Relaxed structures: Pm-3n Mo3Ga(111) on P-3m1 BaMg2As2(0001)

3 cells of Mo3Ga(111) on 7 of BaMg2As2(0001), with [1-21] along [5-4-10]; the film is strained by −2.2% and −2.2% in the plane and +2.1% along its normal. The learned potential PET-MAD placed the film on the substrate, for up to three pairs of terminations. DFT then relaxed up to 6 Å on each side of the interface, with the rest of the substrate held and the rest of the film rigid, and the same atoms of each slab alone.

The interface (42 As, 21 Ba, 27 Ga, 42 Mg and 81 Mo atoms), relaxed in r2SCAN+rVV10:
213
Lattice="-2.234 11.6083 0 -8.9361 -7.7389 0 0 0 48" pbc="T T F"
Mg -8.941 -2.578 6.551
Mg -4.473 -2.578 6.551
Mg -6.707 1.292 6.551
Mg -2.239 1.292 6.551
Mg -8.941 5.161 6.551
Mg -4.473 5.161 6.551
Mg -2.239 9.03 6.551
As -8.939 -5.159 7.128
As -6.705 -1.289 7.128
As -2.237 -1.289 7.128
As -8.939 2.58 7.128
As -4.471 2.58 7.128
As -6.705 6.449 7.128
As -2.237 6.449 7.128
Ba -8.934 -7.734 9.325
Ba -6.7 -3.865 9.325
Ba -8.934 0.005 9.325
Ba -4.466 0.005 9.325
Ba -6.7 3.874 9.325
Ba -2.232 3.874 9.325
Ba -4.466 7.744 9.325
As -8.936 -2.58 11.431
As -4.468 -2.58 11.431
As -6.702 1.29 11.431
As -2.234 1.29 11.431
As -8.936 5.159 11.431
As -4.468 5.159 11.431
As -2.234 9.029 11.431
Mg -8.936 -5.159 12.229
Mg -6.702 -1.29 12.229
Mg -2.234 -1.29 12.229
Mg -8.936 2.58 12.229
Mg -4.468 2.58 12.229
Mg -6.702 6.449 12.229
Mg -2.234 6.449 12.229
Mg -8.936 -2.58 14.127
Mg -4.468 -2.58 14.127
Mg -6.702 1.29 14.127
Mg -2.234 1.29 14.127
Mg -8.936 5.159 14.127
Mg -4.468 5.159 14.127
Mg -2.234 9.029 14.127
As -8.936 -5.159 14.925
As -6.702 -1.29 14.925
As -2.234 -1.29 14.925
As -8.936 2.58 14.925
As -4.468 2.58 14.925
As -6.702 6.449 14.925
As -2.234 6.449 14.925
Ba -6.702 -3.869 17.042
Ba -8.936 0 17.042
Ba -4.468 0 17.042
Ba 0 0 17.042
Ba -6.702 3.869 17.042
Ba -2.234 3.869 17.042
Ba -4.468 7.739 17.042
As -8.936 -2.58 19.16
As -4.468 -2.58 19.16
As -6.702 1.29 19.16
As -2.234 1.29 19.16
As -8.936 5.159 19.16
As -4.468 5.159 19.16
As -2.234 9.029 19.16
Mg -8.936 -5.159 19.958
Mg -6.702 -1.29 19.958
Mg -2.234 -1.29 19.958
Mg -8.936 2.58 19.958
Mg -4.468 2.58 19.958
Mg -6.702 6.449 19.958
Mg -2.234 6.449 19.958
Mg -8.936 -2.58 21.855
Mg -4.468 -2.58 21.855
Mg -6.702 1.29 21.855
Mg -2.234 1.29 21.855
Mg -8.936 5.159 21.855
Mg -4.468 5.159 21.855
Mg -2.234 9.029 21.855
As -8.936 -5.159 22.654
As -6.702 -1.29 22.654
As -2.234 -1.29 22.654
As -8.936 2.58 22.654
As -4.468 2.58 22.654
As -6.702 6.449 22.654
As -2.234 6.449 22.654
Ba -6.727 -4.019 24.666
Ba -9.048 0.092 24.669
Ba -4.322 0.051 24.658
Ba -6.694 3.897 24.721
Ba -2.252 3.867 24.718
Ba -4.44 7.718 24.734
Ba -11.159 3.851 25.365
As -4.576 -2.528 26.536
As -6.687 1.168 26.54
As -8.815 -2.504 26.562
Mg -6.679 -1.281 26.92
As -2.337 1.698 27.063
As -8.538 5.051 27.102
As -2.524 8.712 27.138
As -4.471 5.157 27.157
Mg -4.877 2.432 27.611
Mg -1.898 6.128 27.635
Mg -6.62 6.893 27.625
Mg -9.46 -4.342 28.233
Mg -2.677 -2.131 28.216
Mg -7.934 2.64 28.225
Mo -7.967 -6.739 29.103
Mo -1.505 0.404 29.127
Mo -8.252 -1.575 29.238
Mo -10.638 2.376 29.173
Mo -3.347 3.795 29.217
Mo -6.201 4.871 29.213
Mo -3.86 6.824 29.208
Mo -5.687 -2.548 29.262
Mo -6.16 0.261 29.255
Ga -5.98 -5.119 30.018
Ga -10.383 -0.066 30.041
Ga -3.806 1.285 30.051
Mo -1.866 5.065 30.544
Mo -5.711 7.467 30.535
Mo -5.868 2.952 30.552
Mo -8.033 -3.468 30.707
Mo -4.159 -1.322 30.675
Mo -7.96 0.955 30.68
Mo -3.625 9.485 30.749
Mo -1.194 2.258 30.761
Mo -8.643 3.747 30.774
Ga -4.477 5.166 31.369
Ga -6.707 -1.277 31.479
Ga -0.022 -0.003 31.478
Mo -7.615 -5.483 32.147
Mo -5.387 -3.559 32.137
Mo -3.165 2.91 32.137
Mo -7.096 5.156 32.127
Mo -3.182 7.439 32.119
Mo -9.342 -1.312 32.154
Mo -2.64 0.026 32.156
Mo -5.412 1.004 32.158
Mo -9.902 1.583 32.155
Ga -3.003 -2.586 32.856
Ga -7.453 2.576 32.865
Ga -0.759 3.878 32.87
Mo -7.252 -2.914 33.582
Mo -5.032 -0.946 33.582
Mo -7.853 -0.001 33.581
Mo -1.133 1.293 33.598
Mo -5.039 3.555 33.563
Mo -9.509 4.194 33.591
Mo -2.811 5.491 33.556
Mo -5.6 6.446 33.559
Mo -2.808 9.995 33.597
Ga -5.963 -5.16 34.318
Ga -3.737 1.304 34.324
Ga -1.511 7.735 34.322
Mo -8.581 -5.151 35.032
Mo -4.664 -2.896 35.033
Mo -9.139 -2.259 35.031
Mo -2.437 -0.969 35.031
Mo -6.347 1.298 35.032
Mo -9.132 2.263 35.033
Mo -2.43 3.553 35.033
Mo -6.905 4.19 35.031
Mo -4.113 7.747 35.032
Ga -6.717 -1.286 35.76
Ga -0.015 0.004 35.76
Ga -4.483 5.163 35.76
Mo -7.093 -3.851 36.477
Mo -4.306 -0.329 36.478
Mo -8.749 0.325 36.479
Mo -2.047 1.614 36.479
Mo -4.859 2.599 36.477
Mo -8.774 4.83 36.478
Mo -2.072 6.12 36.478
Mo -6.515 6.774 36.479
Mo -2.625 9.048 36.477
Ga -2.994 -2.575 37.214
Ga -7.462 2.584 37.214
Ga -0.76 3.874 37.214
Mo -8.407 -6.136 37.922
Mo -5.605 -2.556 37.925
Mo -8.375 -1.613 37.925
Mo -1.673 -0.324 37.925
Mo -6.173 0.313 37.922
Mo -10.073 2.603 37.925
Mo -3.371 3.893 37.925
Mo -6.141 4.836 37.925
Mo -3.938 6.762 37.922
Ga -5.973 -5.155 38.552
Ga -3.739 1.294 38.552
Ga -1.505 7.743 38.552
Mo -8.007 -3.627 39.407
Mo -4.049 -1.23 39.408
Mo -8.099 0.999 39.407
Mo -1.397 2.288 39.407
Mo -5.773 2.822 39.407
Mo -8.517 3.929 39.408
Mo -1.815 5.219 39.408
Mo -5.865 7.448 39.407
Mo -3.539 9.271 39.407
Ga -6.716 -1.285 40.059
Ga -0.014 0.005 40.059
Ga -4.482 5.164 40.059
Mo -7.55 -5.578 40.723
Mo -5.547 -3.578 40.717
Mo -9.278 -1.155 40.717
Mo -2.576 0.134 40.717
Mo -5.316 0.871 40.723
Mo -10.015 1.581 40.717
Mo -3.313 2.871 40.717
Mo -7.044 5.293 40.717
Mo -3.082 7.32 40.723
Ga -2.996 -2.572 41.505
Ga -7.464 2.587 41.505
Ga -0.762 3.877 41.505

The strained slab of Pm-3n Mo3Ga(111) alone (27 Ga and 81 Mo atoms), relaxed in r2SCAN+rVV10:
108
Lattice="-2.234 11.6083 0 -8.9361 -7.7389 0 0 0 25.6" pbc="T T F"
Mo -8.331 -6.54 6.585
Mo -6.096 -0.091 6.585
Mo -3.862 6.358 6.585
Mo -5.755 -2.598 6.699
Mo -8.322 -1.323 6.713
Mo -1.62 -0.034 6.713
Mo -10.223 2.562 6.699
Mo -3.521 3.851 6.699
Mo -6.088 5.126 6.713
Ga -6.064 -5.188 7.228
Ga -3.83 1.261 7.228
Ga -1.596 7.71 7.228
Mo -8.043 -3.452 7.975
Mo -4.119 -1.39 8.021
Mo -7.922 0.981 8.026
Mo -1.22 2.271 8.026
Mo -5.809 2.997 7.975
Mo -8.587 3.769 8.021
Mo -1.885 5.059 8.021
Mo -5.688 7.43 8.026
Mo -3.575 9.447 7.975
Ga -6.703 -1.297 8.866
Ga -4.47 5.152 8.866
Ga -2.236 11.602 8.865
Mo -7.624 -5.438 9.469
Mo -5.374 -3.592 9.47
Mo -9.359 -1.263 9.466
Mo -2.657 0.027 9.466
Mo -5.39 1.012 9.469
Mo -9.842 1.567 9.47
Mo -3.14 2.857 9.47
Mo -7.125 5.186 9.466
Mo -3.156 7.461 9.469
Ga -9.678 -3.863 10.196
Ga -2.976 -2.574 10.196
Ga -7.444 2.586 10.196
Mo -7.268 -2.91 10.927
Mo -5.025 -0.957 10.927
Mo -7.834 0.003 10.932
Mo -1.132 1.293 10.932
Mo -5.034 3.539 10.927
Mo -9.493 4.203 10.927
Mo -2.791 5.492 10.927
Mo -5.6 6.452 10.932
Mo -2.8 9.988 10.927
Ga -5.964 -5.157 11.665
Ga -3.73 1.292 11.665
Ga -1.496 7.741 11.665
Mo -8.571 -5.155 12.375
Mo -4.654 -2.9 12.376
Mo -9.129 -2.263 12.373
Mo -2.427 -0.973 12.373
Mo -6.337 1.294 12.375
Mo -9.122 2.26 12.376
Mo -2.42 3.549 12.376
Mo -6.895 4.186 12.373
Mo -4.103 7.743 12.375
Ga -6.707 -1.29 13.103
Ga -0.005 0 13.103
Ga -4.473 5.159 13.103
Mo -7.083 -3.855 13.82
Mo -4.296 -0.333 13.821
Mo -8.739 0.321 13.822
Mo -2.037 1.611 13.822
Mo -4.849 2.595 13.82
Mo -8.764 4.826 13.821
Mo -2.062 6.116 13.821
Mo -6.505 6.77 13.822
Mo -2.615 9.044 13.82
Ga -2.984 -2.579 14.557
Ga -7.452 2.58 14.557
Ga -0.75 3.87 14.557
Mo -8.397 -6.14 15.265
Mo -5.595 -2.56 15.268
Mo -8.365 -1.617 15.267
Mo -1.663 -0.328 15.267
Mo -6.163 0.309 15.265
Mo -10.063 2.599 15.268
Mo -3.361 3.889 15.268
Mo -6.131 4.832 15.267
Mo -3.928 6.758 15.265
Ga -5.963 -5.159 15.895
Ga -3.729 1.29 15.895
Ga -1.495 7.739 15.895
Mo -8.089 0.995 16.749
Mo -1.387 2.284 16.749
Mo -5.855 7.444 16.749
Mo -7.997 -3.631 16.75
Mo -4.039 -1.234 16.751
Mo -5.763 2.818 16.75
Mo -8.507 3.925 16.751
Mo -1.805 5.215 16.751
Mo -3.529 9.267 16.75
Ga -6.706 -1.289 17.402
Ga -0.004 0.001 17.402
Ga -4.472 5.16 17.402
Mo -7.54 -5.582 18.066
Mo -5.537 -3.582 18.06
Mo -9.268 -1.159 18.06
Mo -2.566 0.13 18.06
Mo -5.306 0.867 18.066
Mo -10.005 1.577 18.06
Mo -3.304 2.867 18.06
Mo -7.034 5.29 18.06
Mo -3.072 7.316 18.066
Ga -2.986 -2.576 18.848
Ga -7.454 2.583 18.848
Ga -0.752 3.873 18.848

The interface (42 As, 21 Ba, 27 Ga, 42 Mg and 81 Mo atoms), relaxed in r2SCAN+rVV10:
213
Lattice="-2.234 11.6083 0 -8.9361 -7.7389 0 0 0 48" pbc="T T F"
Mg -8.941 -2.578 6.807
Mg -4.473 -2.578 6.807
Mg -6.707 1.292 6.807
Mg -2.239 1.292 6.807
Mg -8.941 5.161 6.807
Mg -4.473 5.161 6.807
Mg -2.239 9.03 6.807
As -8.939 -5.159 7.384
As -6.705 -1.289 7.384
As -2.237 -1.289 7.384
As -8.939 2.58 7.384
As -4.471 2.58 7.384
As -6.705 6.449 7.384
As -2.237 6.449 7.384
Ba -8.934 -7.734 9.581
Ba -6.7 -3.865 9.581
Ba -8.934 0.005 9.581
Ba -4.466 0.005 9.581
Ba -6.7 3.874 9.581
Ba -2.232 3.874 9.581
Ba -4.466 7.744 9.581
As -8.936 -2.58 11.687
As -4.468 -2.58 11.687
As -6.702 1.29 11.687
As -2.234 1.29 11.687
As -8.936 5.159 11.687
As -4.468 5.159 11.687
As -2.234 9.029 11.687
Mg -8.936 -5.159 12.485
Mg -6.702 -1.29 12.485
Mg -2.234 -1.29 12.485
Mg -8.936 2.58 12.485
Mg -4.468 2.58 12.485
Mg -6.702 6.449 12.485
Mg -2.234 6.449 12.485
Mg -8.936 -2.58 14.382
Mg -4.468 -2.58 14.382
Mg -6.702 1.29 14.382
Mg -2.234 1.29 14.382
Mg -8.936 5.159 14.382
Mg -4.468 5.159 14.382
Mg -2.234 9.029 14.382
As -8.936 -5.159 15.181
As -6.702 -1.29 15.181
As -2.234 -1.29 15.181
As -8.936 2.58 15.181
As -4.468 2.58 15.181
As -6.702 6.449 15.181
As -2.234 6.449 15.181
Ba -6.702 -3.869 17.298
Ba -8.936 0 17.298
Ba -4.468 0 17.298
Ba 0 0 17.298
Ba -6.702 3.869 17.298
Ba -2.234 3.869 17.298
Ba -4.468 7.739 17.298
As -8.936 -2.58 19.416
As -4.468 -2.58 19.416
As -6.702 1.29 19.416
As -2.234 1.29 19.416
As -8.936 5.159 19.416
As -4.468 5.159 19.416
As -2.234 9.029 19.416
Mg -8.936 -5.159 20.214
Mg -6.702 -1.29 20.214
Mg -2.234 -1.29 20.214
Mg -8.936 2.58 20.214
Mg -4.468 2.58 20.214
Mg -6.702 6.449 20.214
Mg -2.234 6.449 20.214
Mg -8.936 -2.58 22.111
Mg -4.468 -2.58 22.111
Mg -6.702 1.29 22.111
Mg -2.234 1.29 22.111
Mg -8.936 5.159 22.111
Mg -4.468 5.159 22.111
Mg -2.234 9.029 22.111
As -8.936 -5.159 22.91
As -6.702 -1.29 22.91
As -2.234 -1.29 22.91
As -8.936 2.58 22.91
As -4.468 2.58 22.91
As -6.702 6.449 22.91
As -2.234 6.449 22.91
Ba -6.572 -3.808 24.897
Ba -9.055 0.084 24.901
Ba -2.245 3.728 24.902
Ba -6.702 3.87 24.963
Ba -4.552 -0.077 25.173
Ba -0.029 0.11 25.169
Ba -4.359 7.711 25.166
As -8.933 -2.578 26.449
As -7.123 1.35 27.186
As -4.301 4.772 27.186
As -8.68 5.5 27.183
As -4.493 -2.699 27.42
As -2.325 1.367 27.416
As -2.126 9.072 27.427
Mg -4.832 2.259 27.825
Mg -9.038 3.063 27.826
Mg -6.239 6.297 27.819
Mg -2.24 -1.291 27.943
Mg -7.985 -4.181 28.19
Mg -8.023 -0.95 28.19
Mg -1.858 5.155 28.19
Ga -8.356 -6.635 29.156
Ga -5.713 -0.037 29.155
Ga -3.81 6.689 29.155
Mo -6.193 -2.621 29.797
Mo -10.257 -0.176 29.808
Mo -3.303 0.97 29.821
Mo -1.415 2.82 29.802
Mo -5.894 8.256 29.828
Mo -1.984 10.133 29.827
Mo -7.964 1.664 29.865
Mo -4.159 3.893 29.863
Mo -7.985 6.052 29.863
Ga -8.934 -2.577 30.468
Ga -6.696 3.866 30.529
Ga -2.24 -1.289 30.653
Mo -7.606 -4.87 31.147
Mo -7.608 -0.287 31.155
Mo -5.31 1.621 31.219
Mo -9.341 3.793 31.212
Mo -2.645 5.162 31.15
Mo -5.441 6.194 31.224
Mo -4.876 -1.323 31.313
Mo -0.937 1.016 31.315
Mo -3.118 8.05 31.31
Ga -5.237 -3.894 32.023
Ga -9.648 1.283 32.023
Ga -2.983 2.616 32.023
Mo -9.474 -4.173 32.696
Mo -7.287 -2.255 32.697
Mo -10.038 -1.314 32.697
Mo -3.353 0 32.742
Mo -7.234 2.273 32.7
Mo -5.051 4.208 32.705
Mo -7.812 5.125 32.704
Mo -5.023 8.704 32.737
Mo -2.794 10.643 32.74
Ga -8.169 -6.441 33.417
Ga -5.973 0.012 33.42
Ga -3.721 6.432 33.42
Mo -6.89 -4.188 34.138
Mo -8.564 -0.007 34.136
Mo -2.412 4.194 34.141
Mo -4.663 -2.253 34.157
Mo -1.851 1.3 34.153
Mo -4.65 2.262 34.157
Mo -9.113 2.9 34.158
Mo -6.334 6.445 34.154
Mo -2.413 8.695 34.155
Ga -8.934 -2.581 34.884
Ga -2.232 -1.291 34.884
Ga -6.7 3.868 34.884
Mo -9.304 -5.164 35.612
Mo -6.513 -1.606 35.61
Mo -4.285 0.321 35.611
Mo -7.07 1.285 35.612
Mo -10.981 3.553 35.61
Mo -4.279 4.843 35.61
Mo -8.753 5.48 35.611
Mo -2.05 6.77 35.611
Mo -4.836 7.734 35.612
Ga -5.212 -3.869 36.339
Ga -9.68 1.291 36.339
Ga -2.978 2.58 36.339
Mo -7.804 -3.882 37.047
Mo -3.925 -1.619 37.046
Mo -8.372 -0.95 37.047
Mo -1.67 0.34 37.047
Mo -5.57 2.567 37.047
Mo -8.393 3.541 37.046
Mo -1.691 4.831 37.046
Mo -6.138 5.499 37.047
Mo -3.336 9.016 37.047
Ga -8.19 -6.449 37.799
Ga -5.956 0 37.799
Ga -3.722 6.449 37.799
Mo -6.308 -2.58 38.515
Mo -10.248 -0.304 38.512
Mo -3.546 0.986 38.512
Mo -8.015 1.595 38.515
Mo -10.777 2.579 38.515
Mo -1.313 2.885 38.515
Mo -4.074 3.869 38.515
Mo -8.014 6.145 38.512
Mo -5.781 8.044 38.515
Ga -8.935 -2.579 39.083
Ga -2.233 -1.289 39.083
Ga -6.701 3.87 39.083
Mo -7.698 -4.824 39.997
Mo -4.799 -1.237 39.997
Mo -7.613 -0.386 39.995
Mo -0.911 0.904 39.995
Mo -5.464 1.625 39.997
Mo -9.267 3.922 39.997
Mo -2.565 5.212 39.997
Mo -5.379 6.063 39.995
Mo -3.229 8.074 39.997
Ga -5.21 -3.873 40.658
Ga -9.678 1.286 40.658
Ga -2.976 2.576 40.658
Mo -9.622 -4.023 41.236
Mo -7.328 -2.455 41.231
Mo -9.845 -1.263 41.236
Mo -3.143 0.027 41.236
Mo -7.388 2.426 41.236
Mo -5.094 3.994 41.231
Mo -7.611 5.186 41.236
Mo -5.154 8.875 41.236
Mo -2.86 10.444 41.231

The strained slab of Pm-3n Mo3Ga(111) alone (27 Ga and 81 Mo atoms), relaxed in r2SCAN+rVV10:
108
Lattice="-2.234 11.6083 0 -8.9361 -7.7389 0 0 0 25.6" pbc="T T F"
Ga -8.189 -6.417 6.767
Ga -5.955 0.032 6.767
Ga -3.721 6.481 6.767
Mo -6.4 -2.626 7.533
Mo -10.125 -0.308 7.538
Mo -3.423 0.981 7.538
Mo -8.096 1.69 7.515
Mo -10.868 2.533 7.533
Mo -1.395 2.98 7.515
Mo -4.165 3.823 7.533
Mo -7.891 6.141 7.538
Mo -5.862 8.139 7.515
Ga -8.952 -2.585 8.12
Ga -2.249 -1.295 8.12
Ga -6.717 3.864 8.12
Mo -7.556 -4.85 8.827
Mo -4.898 -1.333 8.827
Mo -7.645 -0.24 8.835
Mo -0.943 1.05 8.835
Mo -5.322 1.599 8.827
Mo -9.366 3.826 8.827
Mo -2.664 5.116 8.827
Mo -5.411 6.209 8.835
Mo -3.088 8.048 8.827
Ga -5.216 -3.859 9.663
Ga -9.684 1.3 9.663
Ga -2.982 2.59 9.663
Mo -9.479 -4.169 10.318
Mo -7.29 -2.247 10.319
Mo -10.037 -1.307 10.315
Mo -3.335 -0.017 10.315
Mo -7.245 2.28 10.318
Mo -5.056 4.202 10.319
Mo -7.803 5.142 10.315
Mo -5.011 8.729 10.318
Mo -2.822 10.651 10.319
Ga -8.19 -6.443 11.017
Ga -5.956 0.006 11.017
Ga -3.722 6.455 11.017
Mo -6.895 -4.187 11.766
Mo -4.651 -2.246 11.766
Mo -8.565 0 11.765
Mo -1.863 1.29 11.765
Mo -4.661 2.262 11.766
Mo -9.119 2.913 11.766
Mo -2.417 4.203 11.766
Mo -6.331 6.449 11.765
Mo -2.427 8.711 11.766
Ga -8.937 -2.575 12.497
Ga -2.235 -1.285 12.497
Ga -6.703 3.874 12.497
Mo -9.307 -5.158 13.225
Mo -6.516 -1.6 13.223
Mo -4.288 0.327 13.225
Mo -7.073 1.291 13.225
Mo -10.984 3.559 13.223
Mo -4.282 4.849 13.223
Mo -8.756 5.486 13.225
Mo -2.054 6.776 13.225
Mo -4.839 7.74 13.225
Ga -5.215 -3.863 13.953
Ga -9.683 1.296 13.953
Ga -2.981 2.586 13.953
Mo -7.807 -3.877 14.661
Mo -3.928 -1.613 14.659
Mo -8.375 -0.944 14.66
Mo -1.673 0.346 14.66
Mo -5.573 2.573 14.661
Mo -8.396 3.547 14.659
Mo -1.694 4.836 14.659
Mo -6.141 5.505 14.66
Mo -3.339 9.022 14.661
Ga -8.193 -6.443 15.413
Ga -5.959 0.006 15.413
Ga -3.725 6.455 15.413
Mo -6.312 -2.574 16.129
Mo -10.252 -0.298 16.125
Mo -3.55 0.992 16.125
Mo -8.018 1.601 16.129
Mo -10.78 2.585 16.129
Mo -1.316 2.891 16.129
Mo -4.077 3.875 16.129
Mo -8.018 6.151 16.125
Mo -5.784 8.05 16.129
Ga -8.938 -2.573 16.696
Ga -2.236 -1.283 16.696
Ga -6.704 3.876 16.696
Mo -7.701 -4.819 17.611
Mo -4.802 -1.231 17.61
Mo -7.616 -0.38 17.609
Mo -0.914 0.909 17.609
Mo -5.467 1.631 17.611
Mo -9.27 3.928 17.61
Mo -2.568 5.218 17.61
Mo -5.382 6.069 17.609
Mo -3.233 8.08 17.611
Ga -5.213 -3.867 18.271
Ga -9.681 1.292 18.271
Ga -2.979 2.582 18.271
Mo -9.625 -4.017 18.849
Mo -7.331 -2.449 18.845
Mo -9.848 -1.257 18.85
Mo -3.146 0.033 18.85
Mo -7.391 2.432 18.849
Mo -5.097 4 18.845
Mo -7.614 5.192 18.85
Mo -5.157 8.881 18.849
Mo -2.863 10.449 18.845
